Relaxed point defects in Sc4Zr5C8 (P-1)

Each is one defect in a periodic cell, named by the atoms that it adds and removes. Nearby atoms may have rearranged, and its site needn't be the most stable one. Unless it was free, the lattice is the bulk crystal's, which may come from another functional.

One interstitial He atom (C24HeSc12Zr15), relaxed in r2SCAN with the lattice free:
52
Lattice="-2.9186 -1.6939 -8.181 8.7074 -4.9866 -0.0026 -0.0364 -10.0362 -0.0138" pbc="T T T"
C 2.884 -15.033 -8.157
C 5.732 -13.396 -8.171
C 2.843 -8.387 -8.166
C -0.05 -3.378 -8.159
C -0.009 -10.023 -8.15
He 5.79 -6.684 -8.148
C -2.897 -5.015 -8.144
Zr 4.679 -14.869 -6.697
Sc 1.785 -13.511 -6.732
Sc -0.831 -11.688 -6.717
Sc 4.967 -11.671 -6.73
Zr 1.799 -9.878 -6.706
Sc -1.106 -8.504 -6.725
Sc 4.702 -8.499 -6.709
Sc 2.078 -6.663 -6.727
Zr -1.092 -4.869 -6.702
C 6.673 -15.047 -5.434
C 3.829 -13.357 -5.437
C 0.971 -11.697 -5.45
C 3.78 -10.041 -5.425
C 0.942 -8.359 -5.436
C 6.758 -8.335 -5.438
C -1.926 -6.688 -5.445
C 3.895 -6.669 -5.448
C 0.89 -5.033 -5.425
Zr 2.869 -11.699 -4.159
Zr -0.023 -6.69 -4.159
Zr 5.796 -6.672 -4.159
Zr 5.764 -13.363 -4.074
Zr 2.876 -8.359 -4.067
Zr -0.011 -3.354 -4.061
Zr -0.044 -10.044 -3.976
Zr 5.776 -10.027 -3.975
Zr 2.884 -5.018 -3.976
C 7.702 -13.368 -2.7
C 4.862 -11.684 -2.709
C 1.858 -10.047 -2.686
C 7.679 -10.029 -2.69
C 4.811 -8.357 -2.698
C 1.973 -6.676 -2.71
C 4.782 -5.019 -2.685
C 1.924 -3.36 -2.698
C -0.921 -1.669 -2.7
Zr 6.845 -11.848 -1.433
Sc 3.674 -10.054 -1.408
Sc 1.051 -8.218 -1.426
Sc 6.859 -8.213 -1.41
Zr 3.954 -6.839 -1.429
Sc 0.786 -5.046 -1.405
Sc 6.584 -5.029 -1.418
Sc 3.968 -3.206 -1.403
Zr 1.074 -1.848 -1.437
